Relaxed crystal structures

CsCrP2S7 (C2), relaxed in PBE:
{"group": "C2", "cell": {"a": 8.684, "b": 9.77, "c": 7.19, "beta": 96.58}, "sites": [["Cs", "2a", 0, 0, 0], ["Cr", "2b", 0, 0.5864, 0.5], ["P", "4c", 0.2015, 0.2407, 0.5679], ["S", "2b", 0, 0.1128, 0.5], ["S", "4c", 0.145, 0.416, 0.6967], ["S", "4c", 0.163, 0.6164, 0.2522], ["S", "4c", 0.1756, 0.7545, 0.6567]]}

CsVP2S7 (C2), relaxed in PBE:
{"group": "C2", "cell": {"a": 8.707, "b": 9.792, "c": 7.19, "beta": 97.36}, "sites": [["Cs", "2a", 0, 0, 0], ["V", "2b", 0, 0.6026, 0.5], ["P", "4c", 0.1985, 0.2479, 0.575], ["S", "2b", 0, 0.1171, 0.5], ["S", "4c", 0.1345, 0.4215, 0.6998], ["S", "4c", 0.1611, 0.6292, 0.2433], ["S", "4c", 0.1848, 0.7606, 0.6554]]}

CsAg2VS4 (I-42m), relaxed in PBE:
{"group": "I-42m", "cell": {"a": 6.743, "c": 9.061}, "sites": [["V", "2a", 0, 0, 0], ["Cs", "2b", 0, 0, 0.5], ["Ag", "4d", 0, 0.5, 0.25], ["S", "8i", 0.1811, 0.1811, 0.1465]]}

CsNa2MnS4 (I-42m), relaxed in PBE:
{"group": "I-42m", "cell": {"a": 7.154, "c": 8.887}, "sites": [["Mn", "2a", 0, 0, 0], ["Cs", "2b", 0, 0, 0.5], ["Na", "4d", 0, 0.5, 0.25], ["S", "8i", 0.1708, 0.1708, 0.1377]]}

CsCrS2 (R-3m), relaxed in PBE:
{"group": "R-3m", "cell": {"a": 3.745, "c": 22.984}, "sites": [["Cs", "3a", 0, 0, 0], ["Cr", "3b", 0, 0, 0.5], ["S", "6c", 0, 0, 0.2193]]}

CsCr3S5 (C2/m), relaxed in PBE:
{"group": "C2/m", "cell": {"a": 19.934, "b": 3.562, "c": 12.165, "beta": 123.02}, "sites": [["Cs", "4i", 0.7556, 0, 0.1629], ["Cr", "2a", 0, 0, 0], ["Cr", "2c", 0, 0, 0.5], ["Cr", "4i", 0.4935, 0, 0.2343], ["Cr", "4i", 0.6624, 0, 0.3891], ["S", "4i", 0.5773, 0, 0.1492], ["S", "4i", 0.0784, 0, 0.3989], ["S", "4i", 0.5732, 0, 0.6522], ["S", "4i", 0.0837, 0, 0.9101], ["S", "4i", 0.2396, 0, 0.3843]]}

CsTl2MnS4 (Amm2), relaxed in PBE:
{"group": "Amm2", "cell": {"a": 11.501, "b": 10.186, "c": 8.542}, "sites": [["Cs", "2a", 0, 0, 0], ["Cs", "2b", 0.5, 0, 0.4036], ["Tl", "8f", 0.2491, 0.2243, 0.8106], ["Mn", "2a", 0, 0, 0.4931], ["Mn", "2b", 0.5, 0, 0.9036], ["S", "4c", 0.1629, 0, 0.6153], ["S", "4c", 0.3382, 0, 0.0259], ["S", "4d", 0, 0.1688, 0.351], ["S", "4e", 0.5, 0.168, 0.7596]]}

Cs2AgMnS4 (I-4), relaxed in PBE:
{"group": "I-4", "cell": {"a": 7.485, "c": 8.686}, "sites": [["Mn", "2a", 0, 0, 0], ["Cs", "2b", 0, 0, 0.5], ["Ag", "2c", 0, 0.5, 0.25], ["Cs", "2d", 0, 0.5, 0.75], ["S", "8g", 0.1112, 0.2099, 0.1344]]}

Cs2AgCrS4 (I-4), relaxed in PBE:
{"group": "I-4", "cell": {"a": 7.507, "c": 8.71}, "sites": [["Cr", "2a", 0, 0, 0], ["Cs", "2b", 0, 0, 0.5], ["Ag", "2c", 0, 0.5, 0.25], ["Cs", "2d", 0, 0.5, 0.75], ["S", "8g", 0.1131, 0.2095, 0.1349]]}

Cs2HgCrS4 (I-4), relaxed in PBE:
{"group": "I-4", "cell": {"a": 7.552, "c": 8.858}, "sites": [["Cr", "2a", 0, 0, 0], ["Cs", "2b", 0, 0, 0.5], ["Hg", "2c", 0, 0.5, 0.25], ["Cs", "2d", 0, 0.5, 0.75], ["S", "8g", 0.1272, 0.2134, 0.1274]]}

Cs2CuMnS4 (I-4), relaxed in PBE:
{"group": "I-4", "cell": {"a": 7.165, "c": 8.777}, "sites": [["Mn", "2a", 0, 0, 0], ["Cs", "2b", 0, 0, 0.5], ["Cu", "2c", 0, 0.5, 0.25], ["Cs", "2d", 0, 0.5, 0.75], ["S", "8g", 0.0981, 0.2304, 0.1329]]}

Cs2CuMnS4 (Fddd), relaxed in PBE:
{"group": "Fddd", "origin": 1, "cell": {"a": 5.56, "b": 14.032, "c": 24.688}, "sites": [["Mn", "8a", 0, 0, 0], ["Cu", "8b", 0, 0, 0.5], ["Cs", "16g", 0, 0, 0.3233], ["S", "32h", 0.2277, 0.0873, 0.0491]]}
